Relaxed crystal structures

CuTe2Br (P21/c), relaxed in r2SCAN+D4:
{"group": "P2_1/c", "cell": {"a": 8.347, "b": 5.074, "c": 12.355, "beta": 116.53}, "sites": [["Cu", "4e", 0.1806, 0.1489, 0.2497], ["Te", "4e", 0.2741, 0.0081, 0.6409], ["Te", "4e", 0.4167, 0.6984, 0.8555], ["Br", "4e", 0.0901, 0.0993, 0.8832]]}

AuTe2Br (Cmcm), relaxed in r2SCAN+D4:
{"group": "Cmcm", "cell": {"a": 4.064, "b": 12.587, "c": 8.983}, "sites": [["Au", "4c", 0, 0.0818, 0.25], ["Te", "8f", 0, 0.6041, 0.0544], ["Br", "4c", 0, 0.8308, 0.25]]}

AuTe2I (Pmma), relaxed in r2SCAN+D4:
{"group": "Pmma", "cell": {"a": 12.826, "b": 4.081, "c": 4.779}, "sites": [["Au", "2a", 0, 0, 0], ["Te", "4j", 0.0804, 0.5, 0.3034], ["I", "2e", 0.25, 0, 0.7702]]}

CuSe2Br (P21/c), relaxed in r2SCAN+D4:
{"group": "P2_1/c", "cell": {"a": 7.85, "b": 4.846, "c": 11.921, "beta": 116.47}, "sites": [["Cu", "4e", 0.1838, 0.1672, 0.2475], ["Se", "4e", 0.3009, -0.0007, 0.6555], ["Se", "4e", 0.4227, 0.6688, 0.8399], ["Br", "4e", 0.1, 0.0835, 0.8918]]}

AuS2I (C2/m), relaxed in r2SCAN+D4:
{"group": "C2/m", "cell": {"a": 8.049, "b": 3.633, "c": 7.074, "beta": 99.05}, "sites": [["Au", "2a", 0, 0, 0], ["I", "2d", 0, 0.5, 0.5], ["S", "4i", 0.6323, 0, 0.1839]]}

AuS2At (C2/m), relaxed in r2SCAN+D4:
{"group": "C2/m", "cell": {"a": 8.118, "b": 3.653, "c": 7.216, "beta": 99.3}, "sites": [["Au", "2a", 0, 0, 0], ["At", "2d", 0, 0.5, 0.5], ["S", "4i", 0.632, 0, 0.1805]]}

AuS2I (C2/m), relaxed in r2SCAN+rVV10:
{"group": "C2/m", "cell": {"a": 7.911, "b": 3.632, "c": 7.069, "beta": 99.44}, "sites": [["Au", "2a", 0, 0, 0], ["I", "2d", 0, 0.5, 0.5], ["S", "4i", 0.6354, 0, 0.1849]]}

AuS2Br (C2/m), relaxed in r2SCAN+rVV10:
{"group": "C2/m", "cell": {"a": 7.795, "b": 3.55, "c": 6.772, "beta": 99.4}, "sites": [["Au", "2a", 0, 0, 0], ["Br", "2d", 0, 0.5, 0.5], ["S", "4i", 0.638, 0, 0.1964]]}

AuS2I (P-1), relaxed in r2SCAN+D4:
{"group": "P-1", "cell": {"a": 11.69, "b": 8.253, "c": 4.309, "alpha": 88.64, "beta": 72.66, "gamma": 58.73}, "sites": [["Au", "1a", 0, 0, 0], ["Au", "2i", 0.3485, 0.9789, -0.056], ["S", "2i", 0.0972, 0.1549, 0.1837], ["S", "2i", 0.2167, 0.6985, -0.1237], ["S", "2i", 0.3542, 0.7584, 0.5987], ["I", "2i", 0.3672, 0.2436, 0.2672], ["I", "1c", 0, 0.5, 0]]}

AuAtO2 (C2/m), relaxed in r2SCAN+D4:
{"group": "C2/m", "cell": {"a": 7.547, "b": 3.521, "c": 6.331, "beta": 119.09}, "sites": [["At", "2a", 0, 0, 0], ["Au", "2d", 0, 0.5, 0.5], ["O", "4i", 0.5975, 0, 0.2557]]}
